Relaxed point defects in MgHg2Se3 (Imm2)

Each is one defect in a periodic cell, named by the atoms that it adds and removes. Nearby atoms may have rearranged, and its site needn't be the most stable one. Unless it was free, the lattice is the bulk crystal's, which may come from another functional.

Hg in place of one Se atom (Hg17Mg8Se23, charge -2), relaxed in r2SCAN+rVV10:
48
Lattice="8.6277 0 -6.0409 -8.6277 0 -6.0409 0 12.8651 0" pbc="T T T"
Hg 0.013 4.234 -11.937
Se 0.081 10.678 -10.534
Hg 1.326 2.032 -10.397
Se 0.04 6.588 -10.385
Hg -1.696 3.479 -9.937
Hg -1.36 0.69 -9.833
Mg 2.174 6.44 -8.974
Mg -2.143 6.51 -9.015
Hg -2.111 10.705 -8.849
Hg 2.172 10.888 -8.825
Se 2.114 4.141 -7.878
Se 2.187 0.235 -7.492
Se -6.475 4.407 -7.473
Se -2.218 4.469 -7.453
Se 2.231 8.539 -7.5
Se -6.422 0.052 -7.386
Se 6.543 0.079 -7.403
Se -2.125 8.502 -7.433
Se -2.124 12.836 -7.205
Hg 4.196 4.078 -6.298
Hg 0.141 4.318 -6.201
Mg 4.301 0.079 -6.073
Hg -8.534 8.557 -6.083
Mg -8.563 12.771 -6
Mg 0.134 12.838 -6.027
Mg -4.292 0.025 -5.925
Hg -4.321 4.096 -5.861
Hg -4.339 8.538 -5.9
Hg 0.099 8.537 -5.907
Hg 4.392 8.486 -5.92
Se 0.078 2.118 -4.603
Se 4.451 10.813 -4.569
Se 4.346 2.118 -4.487
Se 4.38 6.283 -4.456
Se -4.334 10.772 -4.469
Se 0.082 10.785 -4.477
Se -4.306 6.394 -4.362
Se 0.078 6.358 -4.388
Se -4.445 2.003 -4.331
Hg -2.112 2.17 -3.174
Hg 2.18 2.238 -3.011
Mg -2.115 6.444 -3.045
Mg 2.253 6.426 -3.029
Hg -2.139 10.825 -2.965
Hg 2.308 10.845 -3.008
Se -2.118 4.363 -1.596
Se -2.113 8.535 -1.551
Se 2.259 8.549 -1.595

Hg in place of one Se atom (Hg17Mg8Se23, charge -4), relaxed in r2SCAN+rVV10:
48
Lattice="8.6277 0 -6.0409 -8.6277 0 -6.0409 0 12.8651 0" pbc="T T T"
Hg -0.083 8.388 -11.746
Se 0.034 10.745 -10.6
Se -0.048 6.184 -10.428
Hg 1.507 3.379 -10.069
Hg -1.535 3.145 -9.896
Hg 0.199 0.829 -9.552
Mg 2.059 6.405 -8.971
Mg -2.085 6.503 -8.935
Hg 2.181 10.92 -8.879
Hg -2.134 10.979 -8.922
Se 2.128 8.557 -7.553
Se -2.176 8.633 -7.524
Se -6.37 12.813 -7.459
Se 2.238 4.404 -7.39
Se -2.218 4.476 -7.398
Se 6.402 12.783 -7.447
Se 2.175 0.119 -7.281
Se -2.127 0.177 -7.332
Mg -4.261 0.012 -5.983
Hg -4.383 4.08 -5.989
Hg 0.015 4.248 -6.028
Hg 4.407 4.191 -5.955
Hg -4.405 8.418 -6.024
Hg 4.342 8.445 -6.049
Hg -0.023 8.528 -5.951
Mg 0.001 12.819 -5.951
Mg 4.321 0.02 -5.941
Se -4.399 10.719 -4.58
Se 4.397 10.713 -4.561
Se -0.024 2.05 -4.475
Se 0.015 10.748 -4.453
Se -4.509 1.979 -4.391
Se 4.486 2.036 -4.398
Se -4.399 6.383 -4.35
Se -0.009 6.428 -4.339
Se 4.395 6.45 -4.318
Hg 2.244 2.24 -3.061
Hg -2.295 2.227 -3.033
Mg -2.22 6.413 -3.027
Mg 2.2 6.431 -3.016
Hg -2.266 10.692 -3.01
Hg 2.281 10.68 -2.955
Se -2.109 4.418 -1.508
Se 2.13 4.416 -1.53
Se -2.117 8.481 -1.531
Se 2.048 8.476 -1.492
Hg -0.032 2.603 -0.418
Mg 0.022 12.782 -0.153

Hg in place of one Se atom (Hg17Mg8Se23, charge -1, atomic moments summing to 0.6 μB), relaxed in r2SCAN+rVV10:
48
Lattice="8.6277 0 -6.0409 -8.6277 0 -6.0409 0 12.8651 0" pbc="T T T"
Hg 0.139 3.969 -11.637
Se 0.019 10.556 -10.583
Se -0.017 6.504 -10.403
Hg -1.866 3.07 -10.03
Hg 1.875 2.502 -9.705
Hg -0.303 0.67 -9.635
Mg -2.175 6.521 -9.036
Mg 2.13 6.545 -9.042
Hg -2.182 10.795 -8.92
Hg 2.149 10.938 -8.945
Se 2.106 4.376 -7.676
Se -2.149 4.387 -7.627
Se -2.198 8.552 -7.495
Se 2.193 8.616 -7.549
Se -6.426 0.064 -7.412
Se -2.078 0.109 -7.416
Se 6.516 0.089 -7.398
Se 2.183 0.197 -7.426
Hg 4.288 4.212 -6.224
Hg -4.297 4.201 -6.142
Hg 0.004 4.287 -6.07
Mg -4.234 12.86 -6.063
Mg 4.317 0.029 -6.04
Hg 0.023 8.53 -6.026
Mg 0.059 12.802 -6.014
Hg -4.349 8.519 -5.891
Hg 4.305 8.474 -5.924
Se -4.253 2.059 -4.562
Se -0.028 2.073 -4.576
Se 4.369 10.789 -4.562
Se 4.294 2.109 -4.54
Se -4.332 10.806 -4.531
Se 0.011 10.75 -4.496
Se -4.352 6.339 -4.413
Se 4.294 6.32 -4.398
Se 0 6.406 -4.411
Mg -2.188 6.438 -3.064
Hg 2.111 2.237 -3.04
Hg -2.141 2.32 -2.957
Mg 2.142 6.418 -3.003
Hg -2.183 10.814 -2.958
Hg 2.215 10.797 -3.002
Se -2.218 8.529 -1.567
Se 2.21 8.534 -1.564
Se -2.037 4.459 -1.473
Se 2.038 4.36 -1.436
Hg -0.004 8.392 -0.11
Mg 0.056 12.546 -0.101

Hg in place of one Se atom (Hg17Mg8Se23, charge -3, atomic moments summing to 0.6 μB), relaxed in r2SCAN+rVV10:
48
Lattice="8.6277 0 -6.0409 -8.6277 0 -6.0409 0 12.8651 0" pbc="T T T"
Hg -0.028 8.26 -11.764
Se 0.038 10.634 -10.662
Se -0.001 6.036 -10.456
Hg 0.171 0.596 -9.586
Hg 1.244 3.263 -9.626
Hg -1.647 2.87 -9.528
Mg -2.06 6.478 -9.005
Mg 2.06 6.524 -9.01
Hg 2.196 10.95 -8.927
Hg -2.108 10.973 -8.928
Se -2.139 8.612 -7.58
Se 2.138 8.623 -7.552
Se -6.35 12.822 -7.526
Se 6.431 12.835 -7.5
Se -2.23 4.533 -7.351
Se 2.208 4.558 -7.361
Se 2.2 0.144 -7.285
Se -2.138 0.177 -7.309
Hg 4.492 4.256 -6.083
Hg -4.358 8.488 -6.077
Hg 4.373 8.49 -6.076
Mg 4.37 0.013 -5.977
Mg -4.306 0.086 -5.967
Hg -4.468 4.196 -5.991
Hg -0.02 8.518 -5.969
Mg 0.024 12.834 -5.955
Hg -0.007 4.205 -5.935
Se 4.423 10.735 -4.566
Se -4.369 10.767 -4.594
Se 4.511 2.104 -4.484
Se 0.01 10.746 -4.481
Se -0.039 2.035 -4.43
Se -4.701 2.087 -4.399
Se -4.394 6.447 -4.362
Se 4.41 6.438 -4.378
Se 0.004 6.437 -4.348
Hg -2.423 2.258 -3.085
Mg 2.228 6.438 -3.053
Hg 2.282 2.269 -3.033
Mg -2.213 6.409 -3.038
Hg -2.246 10.681 -3
Hg 2.263 10.66 -3.013
Se -2.004 4.384 -1.539
Se 2.07 4.434 -1.537
Se -2.087 8.471 -1.541
Se 2.086 8.475 -1.52
Hg 0.054 2.595 -0.249
Mg 0.048 12.721 -0.218

One Hg vacancy (Hg31Mg16Se48, charge -2), relaxed in r2SCAN+rVV10:
95
Lattice="8.6277 0 -12.0819 8.6277 0 12.0819 8.6277 -12.8651 0" pbc="T T T"
Se 12.966 -6.468 -10.45
Hg 15.277 -10.766 -9.219
Mg 10.804 -6.428 -9.092
Hg 10.783 -2.081 -9.039
Se 15.094 -8.55 -7.624
Se 10.783 -4.338 -7.594
Se 15.097 -12.798 -7.44
Se 19.414 -12.802 -7.437
Mg 17.255 -12.841 -6.06
Hg 17.252 -8.552 -6.086
Mg 12.94 -12.844 -6.05
Hg 12.975 -8.568 -6.048
Hg 8.623 -4.33 -6.013
Hg 12.939 -4.332 -6.013
Se 17.251 -10.76 -4.554
Se 8.625 -2.067 -4.577
Se 12.937 -2.08 -4.567
Se 12.89 -10.773 -4.533
Se 12.922 -6.458 -4.378
Se 8.629 -6.444 -4.393
Se 17.258 -6.445 -4.409
Hg 15.073 -10.716 -3.008
Hg 19.425 -10.715 -3.006
Mg 15.101 -6.429 -3.025
Hg 6.474 -2.156 -2.988
Hg 10.774 -2.16 -2.989
Hg 15.092 -2.041 -2.967
Hg 10.764 -10.479 -2.918
Mg 6.488 -6.513 -2.946
Mg 10.773 -6.514 -2.95
Se 15.077 -4.327 -1.551
Se 15.056 -8.5 -1.512
Se 19.458 -8.5 -1.51
Se 6.519 -4.361 -1.517
Se 10.729 -4.364 -1.518
Se 15.092 -12.858 -1.391
Se 19.418 -12.86 -1.393
Se 10.776 -12.782 -1.396
Se 23.734 -12.777 -1.397
Se 6.831 -8.464 -1.342
Se 10.427 -8.46 -1.344
Hg 12.726 -8.539 -0.16
Hg 21.789 -8.536 -0.155
Mg 8.627 -12.756 0.032
Mg 12.924 -12.835 -0.005
Mg 21.587 -12.835 -0.007
Hg 17.257 -8.559 0
Hg 4.348 -4.351 0.023
Hg 12.898 -4.354 0.022
Hg 17.25 -4.276 -0.01
Mg 8.628 -0.003 -0.017
Hg 8.622 -4.528 0.212
Se 8.628 -10.516 1.235
Se 12.898 -10.733 1.448
Se 21.603 -10.733 1.447
Se 8.625 -2.114 1.444
Se 17.251 -10.785 1.485
Se 8.627 -6.715 1.548
Se 4.309 -2.078 1.464
Se 12.942 -2.079 1.462
Se 17.253 -2.038 1.47
Se 12.918 -6.471 1.63
Se 17.256 -6.412 1.622
Hg 10.599 -10.768 2.873
Hg 15.035 -10.713 2.991
Hg 19.464 -10.713 2.991
Mg 6.554 -6.447 2.961
Mg 10.702 -6.448 2.958
Mg 15.08 -6.429 2.988
Hg 6.48 -2.122 3.024
Hg 10.771 -2.122 3.021
Hg 15.094 -2.079 3.043
Se 10.783 -8.549 4.459
Se 15.1 -8.501 4.501
Se 19.408 -8.501 4.501
Se 6.465 -4.367 4.488
Se 10.787 -4.367 4.487
Se 15.095 -4.338 4.486
Se 15.097 -12.848 4.64
Se 19.414 -12.849 4.639
Mg 17.256 -12.858 6.029
Mg 12.944 -12.846 6.034
Hg 12.904 -8.563 6.031
Hg 8.626 -4.304 6.045
Hg 17.254 -8.6 6.088
Hg 12.938 -4.333 6.069
Se 12.981 -10.772 7.546
Se 17.25 -10.81 7.547
Se 8.625 -2.083 7.526
Se 12.942 -2.079 7.514
Se 12.966 -6.458 7.705
Mg 10.787 -6.431 9.057
Hg 10.786 -2.045 9.113
Hg 15.1 -10.472 9.157
Se 10.8 -4.328 10.531
